Relaxed surfaces of BeZnGe2As4 (I-4)

Miller indices refer to the conventional cell with roughly a = 5.5 Å, c = 10.9 Å. A slab's termination, or an adsorbate's site, needn't be the most stable one. Unless it was free, the lattice is the bulk crystal's, which may come from another functional.

A (211) slab (20 As, 5 Be, 10 Ge and 5 Zn atoms), relaxed in r2SCAN+rVV10 with the first 15 atoms held:
40
Lattice="6.7455 0 0 -0.0068 10.3068 0 0 0 25.7508" pbc="T T F"
As 2.352 2.156 10.86
Ge 3.366 8.097 11.178
As 1.07 8.766 11.566
Ge 2.244 4.416 11.78
As 6.724 5.264 12.122
Zn 1.122 0.735 12.381
As 5.575 1.479 12.57
Be 6.739 7.361 12.982
As 4.596 8.045 13.265
Ge 5.617 3.68 13.583
As 3.32 4.348 13.971
Ge 4.488 10.305 14.185
As 2.23 0.846 14.527
Zn 3.366 6.624 14.786
As 1.073 7.368 14.975
Ge 4.654 3.858 7.15
As 2.189 3.849 7.219
As 0.848 0.086 7.596
As 6.686 6.657 8.086
Zn 3.004 9.836 8.174
Be 1.818 5.649 8.526
Ge 1.128 2.28 8.737
As 5.541 2.827 9.175
Ge 0.102 8.721 9.291
Zn 5.739 5.215 9.839
As 4.627 9.684 9.827
As 3.359 5.893 10.159
Be 4.481 1.514 10.611
Be 2.315 2.926 15.454
As 0.149 3.588 15.732
Ge 1.124 9.507 16.074
As 5.509 10.268 16.432
Ge 0.152 5.892 16.572
Zn 5.178 2.355 16.877
As 4.668 6.681 16.941
Be 4.146 8.737 17.327
As 3.005 2.846 17.709
Ge 3.149 5.162 17.864
As 2.138 8.943 18.247
As 1.363 6.581 18.648

A (102) slab (24 As, 6 Be, 12 Ge and 6 Zn atoms), relaxed in r2SCAN+rVV10 with the first 16 atoms held:
48
Lattice="5.5104 0 0 0 15.5799 0 0 0 23.8622" pbc="T T F"
As 1.305 0.014 10.865
As 1.455 3.984 10.947
Zn 2.755 1.946 10.959
Be 2.755 5.841 10.959
As 1.45 7.694 10.974
Ge 2.755 9.736 10.959
As 1.3 11.671 11.05
Ge 2.755 13.631 10.959
As 4.06 5.855 12.812
Ge 0 3.892 12.907
Zn 0 7.787 12.907
As 4.21 9.825 12.895
Be 0 11.682 12.907
As 4.205 13.535 12.922
Ge 0 15.577 12.907
As 4.055 1.932 12.997
As 1.359 11.563 6.737
As 1.161 7.96 6.812
As 1.236 3.837 6.86
As 1.164 15.533 6.983
Zn 2.368 5.967 7.384
Be 2.374 9.704 7.484
Ge 2.366 13.503 7.499
Ge 2.431 1.891 7.586
Ge 0.064 7.804 8.931
As 4.09 9.759 8.912
Zn 0.104 11.668 8.901
Ge 0.01 3.956 8.982
As 4.225 13.694 9.008
Be 5.501 15.548 9.008
As 4.283 1.847 9.056
As 4.06 5.876 9.088
As 1.374 11.705 14.72
Ge 2.739 9.677 14.846
As 1.49 0.107 14.852
Be 2.802 1.984 14.895
As 1.452 3.793 14.9
As 1.305 7.737 14.942
Zn 2.816 13.645 14.943
Ge 2.826 5.824 14.951
Ge 5.114 0.085 16.362
Zn 5.078 3.891 16.434
Be 5.148 7.772 16.368
Ge 5.177 11.648 16.356
As 3.797 1.882 16.996
As 4.025 5.974 17.009
As 4 9.654 16.952
As 4.096 13.619 17.138

A (116) slab (28 As, 7 Be, 14 Ge and 7 Zn atoms), relaxed in r2SCAN+rVV10 with the first 24 atoms held:
56
Lattice="7.7929 0 0 0 12.9213 0 0 0 24.3694" pbc="T T F"
Ge 0 2.346 10.291
Be 3.896 2.346 10.291
Ge 1.948 8.807 10.291
Zn 5.845 8.807 10.291
As 0.003 4.768 10.61
As 3.893 4.576 10.701
As 1.842 11.183 10.755
As 5.951 11.177 10.758
Zn 1.948 5.282 11.951
Ge 5.845 5.282 11.951
Be 0 11.743 11.951
Ge 3.896 11.743 11.951
As 3.9 1.243 12.271
As 7.79 1.051 12.361
As 2.054 7.652 12.418
As 5.739 7.658 12.415
Ge 1.948 1.757 13.612
Zn 5.845 1.757 13.612
Ge 0 8.218 13.612
Be 3.896 8.218 13.612
As 0.003 10.639 13.931
As 3.893 10.447 14.022
As 1.842 4.133 14.076
As 5.951 4.127 14.079
As 5.915 5.682 7.132
As 3.923 11.818 7.075
As 1.925 5.518 7.241
As 7.755 11.897 7.186
Ge 1.09 3.349 7.387
Ge 0.928 9.783 7.433
Zn 6.352 3.406 7.493
Be 3.261 9.826 7.539
Ge 3.967 5.813 8.54
Be 7.736 5.854 8.524
Ge 5.765 12.2 8.533
Zn 2.045 12.328 8.53
As 7.788 8.125 9.015
As 3.908 8.257 8.983
As 5.73 1.705 9.09
As 2.055 1.831 9.066
Ge 3.931 4.647 15.332
Be 7.761 4.558 15.283
Zn 1.916 11.087 15.339
Ge 5.911 10.964 15.35
As 5.683 0.442 15.739
As 7.721 6.779 15.656
As 3.867 7.153 15.671
As 2.029 0.642 15.837
Ge 7.634 1.549 16.507
Be 3.976 1.589 16.508
Ge 1.774 7.952 16.559
Zn 5.897 7.987 16.648
As 7.046 3.654 17.35
As 4.539 3.514 17.429
As 1.219 10.019 17.539
As 6.53 10.077 17.593

A (121) slab (20 As, 5 Be, 10 Ge and 5 Zn atoms), relaxed in r2SCAN+rVV10 with the first 14 atoms held:
40
Lattice="6.7455 0 0 0.0068 10.3068 0 0 0 25.5543" pbc="T T F"
Zn 1.129 9.572 10.769
As 2.142 3.633 11.093
Be 6.745 2.946 11.37
As 1.174 7.376 11.78
Ge 5.623 6.627 11.971
As 0.014 0.846 12.224
Ge 4.495 0.001 12.572
As 5.665 4.346 12.788
Zn 3.373 3.683 13.173
As 4.393 8.051 13.498
Be 2.251 7.364 13.775
As 3.418 1.487 14.185
Ge 1.122 0.738 14.376
As 2.265 5.264 14.628
As 3.212 9.569 7.088
As 2.441 1.625 7.317
Ge 6.605 1.44 7.438
As 1.381 5.9 7.872
Ge 1.369 8.321 7.85
Zn 5.962 5.223 8.737
As 6.43 9.644 8.752
Be 4.352 8.937 9.032
As 5.76 2.919 9.353
Ge 3.411 2.219 9.503
As 4.465 6.793 9.8
Ge 2.237 5.864 10.159
As 3.393 0.005 10.475
Ge 0.012 4.423 14.929
As 1.1 8.77 15.222
Zn 5.467 8.242 15.672
As 6.519 2.147 15.876
Be 4.338 1.448 16.256
As 5.575 5.898 16.476
Ge 3.316 5.004 16.858
Ge 2.692 8.647 17.035
Zn 1.577 2.361 17.334
As 4.625 9.824 17.443
Be 0.46 6.242 17.764
As 3.704 2.889 17.974
As 2.419 6.692 18.467

A (110) slab (12 As, 3 Be, 6 Ge and 3 Zn atoms), relaxed in r2SCAN+rVV10 with the first 8 atoms held:
24
Lattice="6.7455 0 0 -2.244 6.3613 0 0 0 23.7906" pbc="T T F"
As 3.327 2.415 10.866
Zn 3.373 0 10.973
Ge -1.122 3.181 10.973
As -1.164 5.601 11.079
Be 0 0 12.921
As -0.014 2.267 12.924
Ge 2.251 3.181 12.921
As 2.359 5.621 12.917
As 3.133 2.521 6.887
As -1.257 5.706 6.905
Ge 3.102 0.292 7.506
Zn 5.274 3.36 7.5
As 0.124 2.434 9.018
Be 2.285 3.12 8.96
As 2.246 5.404 8.985
Ge 4.493 6.36 9.023
As -1.166 5.514 14.754
Ge 1.103 6.358 14.888
As 3.346 2.424 14.961
Zn -1.044 3.071 15.013
Ge 6.493 0.31 16.393
Be 1.913 3.338 16.371
As 2.139 5.557 16.942
As 0.024 2.484 17.204

A (323) slab (32 As, 8 Be, 16 Ge and 8 Zn atoms), relaxed in r2SCAN+rVV10 with the first 24 atoms held:
64
Lattice="10.3068 0 0 -4.4102 11.4974 0 0 0 25.0134" pbc="T T F"
As 2.159 5.36 10.465
Be 1.473 3.206 10.636
As -1.537 6.758 10.888
Ge 8.099 4.431 10.989
As 5.268 7.943 11.203
Ge 4.419 5.657 11.342
As 1.484 9.163 11.4
Zn 0.739 6.882 11.694
As -2.256 10.261 11.876
Be -2.942 8.107 12.047
As 8.765 0.161 12.299
Ge 3.685 9.332 12.4
As 5.264 1.346 12.614
As 1.48 2.567 12.811
Ge 0.004 10.558 12.752
Zn 0.734 0.286 13.105
As 8.047 3.665 13.287
Be 7.361 1.511 13.458
As 4.351 5.063 13.71
Ge 3.68 2.736 13.811
As 0.849 6.247 14.025
Ge 0 3.962 14.163
As 7.372 7.468 14.222
Zn 6.626 5.187 14.516
As 3.96 4.743 6.889
As 0.191 6.244 6.966
As 6.859 7.07 7.261
Ge 4.041 2.354 7.449
Zn -0.441 4.258 7.957
Be 5.762 5.393 8.073
Ge 2.361 6.092 8.152
As -0.556 9.665 8.194
As 6.044 10.895 8.412
Ge -1.411 7.4 8.498
As 3.088 8.358 8.545
Zn 5.498 8.506 8.65
As 6.584 0.405 9.112
Be 1.488 9.772 9.186
As 2.831 1.852 9.488
Ge -2.106 10.959 9.538
Ge 8.873 0.562 9.841
As -0.651 2.925 9.854
As 5.914 4.268 9.994
Zn 5.165 1.961 10.26
As 3.697 8.482 14.741
Be 2.943 6.348 14.952
As -0.063 9.939 15.15
Ge -0.796 7.597 15.282
Zn 2.303 10.245 15.524
As -3.712 11.241 15.509
Ge 6.005 8.881 15.587
As 7.419 0.989 15.662
Be -1.567 11.449 15.784
As 3.636 1.983 16.131
As -0.06 3.449 16.541
Zn 2.324 3.881 16.856
As 6.639 4.227 16.87
Ge 9.495 1.07 17.013
Be -1.636 4.94 17.094
Ge 5.827 1.921 17.321
As 2.899 6.161 17.263
Ge 5.232 6.016 17.375
As -1.368 7.09 17.604
As 6.596 7.96 17.829

A (114) slab (20 As, 5 Be, 10 Ge and 5 Zn atoms), relaxed in r2SCAN+rVV10 with the first 16 atoms held:
40
Lattice="7.7929 0 0 3.8965 9.5419 0 0 0 24.074" pbc="T T F"
As 7.796 5.617 10.236
Be 3.896 3.177 10.343
Ge 7.793 3.177 10.343
As 3.893 5.444 10.359
Ge 5.845 6.357 11.467
Zn 9.741 6.357 11.467
As 5.739 8.778 11.51
As 9.847 8.772 11.514
As 3.9 2.435 12.485
As 7.79 2.262 12.607
Be 3.896 9.537 12.591
Ge 7.793 9.537 12.591
Ge 1.948 3.175 13.715
Zn 5.845 3.175 13.715
As 5.951 5.59 13.763
As 9.635 5.595 13.759
As 5.905 6.036 6.657
As 9.773 5.904 6.801
Ge 8.92 3.807 7.339
Zn 6.427 3.859 7.403
As 3.846 8.839 7.814
Be 7.753 6.276 8.036
Ge 3.998 6.42 8.094
As 7.692 8.431 8.552
Zn 1.793 0.1 9.13
Ge 9.773 9.504 9.147
As 5.717 2.415 9.226
As 2.067 2.532 9.207
As 3.735 8.776 14.72
Be 7.725 6.369 14.841
Ge 3.94 6.346 14.857
As 7.813 8.635 14.882
Zn 1.876 0.145 15.536
As 5.663 2.144 16.017
As 1.997 2.519 16.116
Ge 9.726 9.203 16.369
Ge 7.54 3.482 16.537
Be 4.022 3.503 16.553
As 7.021 5.716 17.017
As 4.523 5.576 17.121

A (121) slab (20 As, 5 Be, 10 Ge and 5 Zn atoms), relaxed in r2SCAN+rVV10 with the first 15 atoms held:
40
Lattice="6.7455 0 0 0.0068 10.3068 0 0 0 25.7117" pbc="T T F"
As 4.393 5.105 10.649
Be 2.251 4.418 10.926
As 3.425 8.848 11.336
Ge 1.129 8.099 11.527
As 2.265 2.318 11.78
Ge 6.745 1.473 12.128
As 1.171 5.818 12.344
Zn 5.623 5.154 12.73
As 6.644 9.522 13.054
Be 4.502 8.835 13.331
As 5.669 2.959 13.741
Ge 3.373 2.21 13.932
As 4.516 6.735 14.185
Ge 2.251 5.891 14.533
As 3.421 10.235 14.749
As 4.278 4.241 7.025
As 3.784 6.705 7.297
As 2.296 0.582 7.867
Ge 2.397 2.915 7.876
Zn 1.571 6.712 8.216
Be 0.386 0.18 8.896
As 1.025 4.492 8.967
Ge 5.519 3.681 9.116
As 0.07 8.262 9.304
Ge 4.495 7.292 9.63
As 5.601 1.387 9.913
Zn 3.254 0.71 10.217
Zn 1.126 9.653 15.155
As 2.11 3.639 15.491
Be 6.66 2.974 15.79
As 1.037 7.371 16.028
Ge 5.506 6.487 16.441
As 0.004 0.855 16.644
Ge 4.458 0.061 16.975
Zn 3.711 3.36 17.327
As 5.87 4.334 17.43
Be 2.661 7.633 17.363
As 4.596 8.126 18.064
As 3.335 1.371 18.702
Ge 0.92 1.589 18.795

A (112) slab (16 As, 4 Be, 8 Ge and 4 Zn atoms), relaxed in r2SCAN+rVV10 with the first 16 atoms held:
32
Lattice="6.7455 0 0 0 7.7929 0 0 0 24.3958" pbc="T T F"
As 2.265 3.893 10.151
As 2.142 0.003 10.324
As 5.665 1.842 10.304
As 5.669 5.951 10.299
Be 0 0 11.065
Zn 3.373 1.948 11.065
Ge 0 3.896 11.065
Ge 3.373 5.845 11.065
As 0.014 7.79 13.331
As 3.418 2.054 13.479
As 6.637 3.9 13.505
As 3.414 5.739 13.485
Ge 4.495 0 14.245
Ge 1.122 1.948 14.245
Be 4.495 3.896 14.245
Zn 1.122 5.845 14.245
As 4.551 0.077 6.806
As 1.217 1.962 6.887
As 4.473 3.916 7.423
As 1.284 5.696 7.482
Be 2.323 3.729 7.8
Zn 5.679 5.971 7.793
Ge 2.37 0.039 7.867
Ge 5.735 1.927 7.858
As 4.426 4.03 16.496
As 1.2 1.898 16.686
As 1.074 5.847 16.702
As 4.398 7.718 16.683
Zn 5.573 2.001 16.914
Be 2.2 7.707 16.879
Ge 2.289 3.915 17.722
Ge 5.583 5.814 17.763

A (112) slab (16 As, 4 Be, 8 Ge and 4 Zn atoms), relaxed in r2SCAN+rVV10 with the first 16 atoms held:
32
Lattice="6.7455 0 0 0 7.7929 0 0 0 24.3958" pbc="T T F"
As 2.265 3.893 10.151
As 2.142 0.003 10.324
As 5.665 1.842 10.304
As 5.669 5.951 10.299
Be 0 0 11.065
Zn 3.373 1.948 11.065
Ge 0 3.896 11.065
Ge 3.373 5.845 11.065
As 0.014 7.79 13.331
As 3.418 2.054 13.479
As 6.637 3.9 13.505
As 3.414 5.739 13.485
Ge 4.495 0 14.245
Ge 1.122 1.948 14.245
Be 4.495 3.896 14.245
Zn 1.122 5.845 14.245
As 1.318 1.293 6.768
As 4.746 3.394 6.809
As 4.757 7.332 7.051
Be 2.632 3.071 7.214
Ge 5.867 1.559 7.838
As 1.565 4.92 7.919
Zn 5.784 5.246 7.923
Ge 2.506 7.322 7.969
As 4.481 4.079 16.502
As 1.195 1.895 16.697
As 1.054 5.884 16.719
As 4.415 7.745 16.685
Zn 5.563 2.029 16.923
Be 2.221 7.727 16.892
Ge 2.296 3.944 17.569
Ge 5.571 5.862 17.833

A (103) slab (32 As, 8 Be, 16 Ge and 8 Zn atoms), relaxed in r2SCAN+rVV10 with the first 22 atoms held:
64
Lattice="10.3068 0 0 2.9461 10.6198 0 0 0 26.1601" pbc="T T F"
As 6.67 2.514 11.081
As 8.143 7.824 11.081
Zn 8.091 0.615 11.553
Zn 9.564 5.925 11.553
As 10.366 1.333 11.94
As 11.839 6.643 11.94
Be 2.937 4.904 12.316
Be 4.41 10.214 12.316
As 3.561 0.366 12.695
As 5.034 5.676 12.695
Ge 6.618 3.883 13.08
Ge 8.091 9.193 13.08
As 8.818 4.782 13.549
As 10.291 10.092 13.549
Ge 10.298 2.862 13.844
Ge 11.771 8.172 13.844
As 2.251 3.74 14.136
As 3.724 9.05 14.136
Zn 3.671 1.841 14.608
Zn 5.145 7.151 14.608
As 5.947 2.559 14.995
As 7.42 7.869 14.995
As 7.396 2.5 7.251
As 8.114 7.168 7.632
Ge 5.035 2.375 7.666
As 0.65 1.395 7.843
As 2.116 6.596 7.831
Ge 8.674 0.708 8.166
Ge 10.09 5.961 8.253
Zn 3.792 4.781 8.43
As 6.302 5.673 8.721
As 4.499 0.232 8.779
Zn 5.067 10.382 8.782
Be 8.66 8.903 9.197
Be 7.321 3.712 9.272
As 10.814 9.617 9.605
As 9.428 4.282 9.756
Ge 0.818 2.598 10.004
Ge 2.219 7.874 9.959
As 3.015 3.591 10.451
As 4.413 8.817 10.459
Ge 4.42 1.617 10.827
Ge 5.926 6.908 10.792
Be 7.383 0.819 15.383
Be 8.781 6.159 15.374
As 9.468 1.606 15.777
As 10.886 6.895 15.767
Ge 2.041 4.992 16.235
Ge 3.705 10.352 16.249
As 4.249 5.944 16.498
As 3.009 0.589 16.608
Ge 5.852 4.199 16.845
Ge 7.451 9.265 16.981
As 7.929 5.382 17.32
As 9.719 10.25 17.279
Zn 11.527 8.582 17.398
Zn 9.485 3.265 17.678
Be 4.77 7.535 17.888
Be 3.084 2.327 17.959
As 1.475 3.868 18.275
As 3.313 9.196 18.318
Ge 7.121 1.772 18.372
As 6.94 7.414 18.562
As 5.08 2.987 18.8

A (101) slab (24 As, 6 Be, 12 Ge and 6 Zn atoms), relaxed in r2SCAN+rVV10 with the first 22 atoms held:
48
Lattice="6.7455 0 0 -2.244 10.0596 0 0 0 28.7238" pbc="T T F"
As 3.414 2.915 11.242
As -1.08 7.945 11.242
Zn 1.122 2.516 11.898
Zn 3.373 7.546 11.898
As 0.014 4.601 12.42
As 2.265 9.631 12.42
Ge 4.495 4.026 13.13
Ge 0 9.055 13.13
As 1.168 1.072 13.836
As 3.418 6.101 13.836
Ge 5.617 0.505 14.362
Ge 1.122 5.535 14.362
As 4.386 2.485 15.022
As -0.108 7.515 15.022
Be 2.244 2.014 15.594
Be 4.495 7.044 15.594
As 1.164 3.922 16.17
As 3.414 8.952 16.17
Zn 5.617 3.524 16.826
Zn 1.122 8.553 16.826
As 2.258 0.578 17.348
As 4.509 5.608 17.348
As 2.15 3.9 7.384
Zn 3.17 1.83 7.721
As 4.913 7.619 7.714
Ge -0.217 3.116 7.88
Ge 2.323 7.706 7.999
As 5.496 5.416 8.93
As 1.371 9.934 8.928
Ge -1.035 9.424 9.338
Ge 3.254 4.599 9.47
As -0.043 1.488 9.94
As 2.038 6.536 10.159
Be 4.594 1.02 10.662
Be -0.054 6.071 10.718
Ge 0.003 0.004 18.02
Ge 2.272 5.004 18.087
As 5.664 2.043 18.765
As 1.091 7.049 18.795
Ge 3.333 1.53 19.361
Ge -1.203 6.363 19.372
As 4.309 8.451 19.902
Be -0.014 3.421 20.118
As 2.337 3.647 20.123
Be 2.088 8.434 20.187
As 5.295 4.747 21.097
Zn -0.705 9.465 21.069
As 3.68 0.145 21.364

A (123) slab (24 As, 6 Be, 12 Ge and 6 Zn atoms), relaxed in r2SCAN+rVV10 with the first 18 atoms held:
48
Lattice="6.7455 0 0 -2.2508 12.1143 0 0 0 25.9088" pbc="T T F"
As 0.102 1.861 10.755
Ge -0.007 10.025 11.062
As 3.324 0.092 11.256
Ge 3.366 8.145 11.574
As 4.474 10.268 11.943
Be -0.007 6.265 12.085
As 1.07 8.244 12.34
Zn 3.366 4.385 12.597
As 4.596 6.456 12.801
Ge -0.007 2.505 13.108
As 1.073 4.687 13.302
Ge 3.366 0.625 13.62
As 4.474 2.748 13.989
Be 4.488 10.86 14.131
As 1.07 0.724 14.386
Zn 1.115 8.98 14.643
As 2.346 11.051 14.847
Ge 4.488 7.1 15.154
Ge -1.087 11.169 7.109
As -0.383 2.636 7.288
Ge 4.518 1.088 7.676
As 1.815 1.34 7.893
As 3.352 11.111 8.048
Be 2.19 9.334 8.494
Ge 2.244 5.286 8.655
As 0.028 9.548 8.672
Zn -1.113 7.452 8.944
As 3.266 7.532 9.19
Ge 5.706 3.57 9.512
As 0.116 5.656 9.904
Be 2.239 1.724 10.111
As 3.374 3.675 10.241
Zn 3.38 11.873 10.473
As -1.181 9.3 15.345
Ge 1.171 5.132 15.703
As 2.231 7.343 16.049
Be 4.232 3.41 16.277
As 5.549 5.283 16.389
Zn 1.157 1.57 16.705
As 5.507 1.764 16.918
As 2.255 3.677 17.193
Ge 2.159 11.727 17.193
Ge -1.157 9.916 17.719
Be 1.984 8.496 17.955
As -0.05 12.042 18.135
Zn -0.646 6.689 18.173
As 3.333 10.152 18.642
As 0.158 8.524 19.258

A (123) slab (24 As, 6 Be, 12 Ge and 6 Zn atoms), relaxed in r2SCAN+rVV10 with the first 18 atoms held:
48
Lattice="6.7455 0 0 -2.2508 12.1143 0 0 0 25.9088" pbc="T T F"
As 0.102 1.861 10.755
Ge -0.007 10.025 11.062
As 3.324 0.092 11.256
Ge 3.366 8.145 11.574
As 4.474 10.268 11.943
Be -0.007 6.265 12.085
As 1.07 8.244 12.34
Zn 3.366 4.385 12.597
As 4.596 6.456 12.801
Ge -0.007 2.505 13.108
As 1.073 4.687 13.302
Ge 3.366 0.625 13.62
As 4.474 2.748 13.989
Be 4.488 10.86 14.131
As 1.07 0.724 14.386
Zn 1.115 8.98 14.643
As 2.346 11.051 14.847
Ge 4.488 7.1 15.154
Ge -1.103 11.111 7.037
As -0.316 2.632 7.289
Ge 4.553 1.088 7.638
As 1.818 1.275 7.9
As 3.363 11.097 8.066
Be 2.175 9.333 8.495
Ge 2.243 5.282 8.655
As 0.012 9.55 8.67
Zn -1.12 7.45 8.947
As 3.257 7.531 9.192
Ge 5.707 3.568 9.512
As 0.113 5.655 9.905
Be 2.237 1.711 10.093
As 3.369 3.663 10.245
Zn 3.38 11.875 10.478
As -1.183 9.299 15.346
Ge 1.168 5.128 15.701
As 2.23 7.338 16.054
Be 4.224 3.425 16.277
As 5.549 5.288 16.394
Zn 1.153 1.584 16.689
As 5.501 1.772 16.901
As 2.254 3.687 17.216
Ge 2.147 11.737 17.19
Ge -1.167 9.939 17.711
Be 1.974 8.506 17.952
As -0.054 12.06 18.148
Zn -0.658 6.71 18.171
As 3.323 10.163 18.639
As 0.147 8.549 19.254

A (113) slab (32 As, 8 Be, 16 Ge and 8 Zn atoms), relaxed in r2SCAN+rVV10 with the first 25 atoms held:
64
Lattice="7.7929 0 0 3.8965 16.0598 0 0 0 24.2553" pbc="T T F"
As 3.9 9.953 10.158
As 7.79 9.798 10.304
Ge 3.896 7.551 10.606
Be 7.793 7.551 10.606
As 5.951 13.255 10.982
As 9.635 13.26 10.978
Zn 5.845 10.857 11.274
Ge 9.741 10.857 11.274
As 7.796 0.505 11.494
As 3.893 0.35 11.64
Ge 3.896 14.163 11.942
Be 7.793 14.163 11.942
As 2.054 3.807 12.318
As 5.739 3.812 12.314
Zn 1.948 1.409 12.61
Ge 5.845 1.409 12.61
As 7.796 7.116 12.83
As 3.893 6.962 12.976
Be 3.896 4.715 13.278
Ge 7.793 4.715 13.278
As 5.739 10.424 13.65
As 9.847 10.419 13.654
Zn 1.948 8.021 13.945
Ge 5.845 8.021 13.945
As 7.796 13.728 14.166
As 9.818 9.883 6.571
As 5.896 9.763 6.714
As 7.763 12.837 7.364
Ge 5.036 7.763 7.546
Zn 2.533 7.825 7.61
Be 3.89 10.314 7.89
Ge 7.909 10.475 7.941
As 1.948 0.099 8.069
As 3.888 12.515 8.094
Zn 9.659 13.75 8.535
As 3.846 3.357 8.63
Ge 5.916 13.785 8.582
As 6.05 0.052 8.681
Be 7.997 1.023 9.199
As 7.751 3.193 9.151
Ge 3.889 1.01 9.257
As 1.834 6.64 9.615
As 5.954 6.739 9.575
Zn 5.718 4.299 9.841
Ge 1.973 4.202 9.889
As 4.041 13.55 14.33
Be 3.85 11.318 14.62
Ge 7.842 11.333 14.632
Zn 9.84 14.706 14.85
As 1.939 0.852 15.014
As 5.913 1.018 15.024
Be 7.869 1.97 15.416
As 3.75 4.205 15.473
Ge 5.918 14.511 15.611
As 7.833 4.171 15.676
Zn 5.754 5.274 16.146
Ge 3.88 1.86 16.206
As 9.569 7.34 16.367
As 5.905 7.706 16.415
Ge 3.658 8.731 16.69
Be 7.926 8.754 16.711
As 3.136 11.008 16.867
Ge 1.986 4.935 17.031
As 8.429 10.884 16.981

A (233) slab (32 As, 8 Be, 16 Ge and 8 Zn atoms), relaxed in r2SCAN+rVV10 with the first 24 atoms held:
64
Lattice="10.3068 0 0 4.4102 11.4974 0 0 0 25.0518" pbc="T T F"
Zn 11.037 6.311 10.497
As 10.371 8.633 10.6
Be 7.356 5.085 10.85
As 6.668 7.238 11.027
Ge 3.676 3.86 11.203
As 2.925 6.145 11.496
Ge 10.302 2.635 11.555
As 9.456 4.922 11.688
Zn 6.622 1.409 11.908
As 5.957 3.731 12.01
Be 2.942 0.184 12.261
As 2.253 2.337 12.438
Ge 13.978 10.456 12.614
As 8.817 1.244 12.907
Ge 10.298 9.231 12.966
As 5.041 0.021 13.099
Zn 6.618 8.006 13.319
As 5.952 10.328 13.421
Be 2.937 6.78 13.672
As 12.556 8.933 13.849
Ge 9.564 5.555 14.025
As 8.813 7.84 14.318
Ge 5.883 4.33 14.377
As 5.037 6.617 14.51
Ge 8.841 5.874 6.905
As 11.027 9.184 7.255
As 8.657 8.397 7.353
As 4.404 7.237 7.696
Ge 12.303 7.251 7.656
Zn 4.959 4.925 8.113
As 10.948 5.413 8.124
Ge 4.361 0.784 8.302
Be 1.471 3.487 8.531
Ge 7.947 2.37 8.641
As 7.328 4.683 8.595
As 3.592 3.119 8.861
As 10.282 1.997 9.154
Be 11.649 9.974 9.376
As 6.573 0.662 9.522
Zn 5.17 11.227 9.5
Ge 8.128 8.755 9.739
Ge 4.409 7.525 10.139
As 7.454 11.075 10.067
As 13.767 9.773 10.24
Zn 2.15 3.046 14.796
As 11.849 5.417 14.813
Be 8.793 1.678 15.172
As 8.167 3.927 15.24
Ge 5.242 0.436 15.53
As 4.455 2.818 15.621
Ge 5.848 10.909 15.819
As 10.886 1.654 15.914
Zn 12.414 9.639 16.227
As 7.415 0.502 16.491
Be 8.712 8.508 16.499
As 8.07 10.665 16.84
Ge 11.942 6.616 16.923
Ge 5.207 7.366 16.857
Zn 7.895 5.459 16.998
Be 4.025 4.267 17.106
As 4.38 9.602 17.232
As 10.723 8.41 17.668
As 7.36 7.418 18.028
As 3.593 6.023 18.229

A (305) slab (64 As, 16 Be, 32 Ge and 16 Zn atoms), relaxed in r2SCAN+rVV10 with the first 48 atoms held:
128
Lattice="11.0208 0 0 -2.7552 21.5093 0 0 0 25.2251" pbc="T T F"
As -1.455 14.272 10.608
As 4.055 14.272 10.608
Ge 0 12.336 10.693
Ge 5.51 12.336 10.693
As -1.305 10.305 10.893
As 4.205 10.305 10.893
Be 0 8.457 11.046
Be 5.51 8.457 11.046
As 4.21 6.607 11.202
As 9.721 6.607 11.202
Zn 0 4.578 11.398
Zn 5.51 4.578 11.398
As 4.06 2.646 11.48
As 9.571 2.646 11.48
Ge 0 0.699 11.751
Ge 5.51 0.699 11.751
As 1.3 20.265 12.019
As 6.811 20.265 12.019
Ge 2.755 18.33 12.104
Ge 8.266 18.33 12.104
As 1.45 16.298 12.304
As 6.961 16.298 12.304
Be 2.755 14.451 12.456
Be 8.266 14.451 12.456
As 1.455 12.601 12.613
As 6.965 12.601 12.613
Zn 2.755 10.572 12.809
Zn 8.266 10.572 12.809
As 1.305 8.639 12.89
As 6.815 8.639 12.89
Ge 2.755 6.693 13.162
Ge 8.266 6.693 13.162
As 1.3 4.75 13.429
As 6.811 4.75 13.429
Ge 2.755 2.814 13.514
Ge 8.266 2.814 13.514
As 1.45 0.782 13.715
As 6.961 0.782 13.715
Be 0 20.444 13.867
Be 5.51 20.444 13.867
As -1.3 18.594 14.023
As 4.21 18.594 14.023
Zn 0 16.565 14.22
Zn 5.51 16.565 14.22
As -1.45 14.632 14.301
As 4.06 14.632 14.301
Ge 0 12.686 14.572
Ge 5.51 12.686 14.572
As 9.531 6.257 7.138
As 3.928 6.18 7.187
As -0.728 10.777 7.195
As 3.92 2.293 7.606
As 9.416 2.323 7.605
Zn -0.314 8.386 7.592
As 1.343 19.807 7.732
As 6.854 19.835 7.728
Zn 4.837 8.37 7.871
Ge -0.33 4.318 8.014
Ge 5.182 4.298 8.036
As 1.093 16.218 8.113
As 6.667 16.264 8.147
Ge 5.119 0.303 8.306
Ge 10.619 0.332 8.301
As 1.231 11.879 8.505
As 6.698 12.205 8.533
Be 2.346 18.001 8.644
Be 7.866 18.059 8.664
Ge 3.023 10.006 8.752
Zn 2.369 14.334 8.829
Ge 8.429 10.531 8.89
Zn 7.865 14.31 8.882
As 6.903 8.515 9.123
Ge 8.258 6.494 9.231
Ge 2.719 6.333 9.31
As 1.364 8.287 9.285
As 1.499 4.259 9.513
As 7.039 4.378 9.491
Be 2.746 2.411 9.631
Be 8.248 2.477 9.63
As 1.463 0.581 9.796
As 6.978 0.618 9.798
Zn 0.094 20.062 9.881
Zn 5.596 20.083 9.88
As -1.423 18.165 10.069
As 4.069 18.176 10.056
Ge 0.034 16.197 10.278
Ge 5.546 16.227 10.254
As 9.589 10.731 14.873
As 3.988 10.799 14.896
Ge 0.063 8.809 15.026
Ge 5.519 8.841 15.031
As 4.186 6.789 15.159
As 9.721 6.759 15.157
Be 0.04 4.946 15.325
Be 5.543 4.987 15.317
As 4.237 3.114 15.447
As 9.753 3.055 15.447
Zn 0.044 1.016 15.711
Zn 5.577 1.104 15.717
As 6.894 20.537 15.689
As 1.343 20.69 15.677
Ge 2.704 18.709 15.919
Ge 8.245 18.51 15.995
As 1.436 16.718 16.148
Be 7.887 10.812 16.289
As 6.927 16.479 16.317
Be 2.332 10.872 16.433
Ge 8.429 14.459 16.388
Ge 3.16 15.04 16.528
Zn 7.804 6.936 16.648
Zn 2.311 7.005 16.697
As 6.762 12.709 16.698
As 1.302 13.193 16.717
Ge 7.859 3.124 16.949
Ge 2.343 3.159 16.954
As 1.201 9.115 17.117
As 6.759 9.058 17.051
Be 4.933 16.71 17.225
Ge 5.203 20.593 17.334
As 1.04 5.019 17.432
As 6.541 4.972 17.42
Ge -0.327 20.604 17.351
Be -0.226 16.671 17.508
As 6.856 1.132 17.91
As 1.321 1.151 17.899
As -0.647 14.477 17.983
As 3.99 18.623 18
As -1.441 18.566 18.062
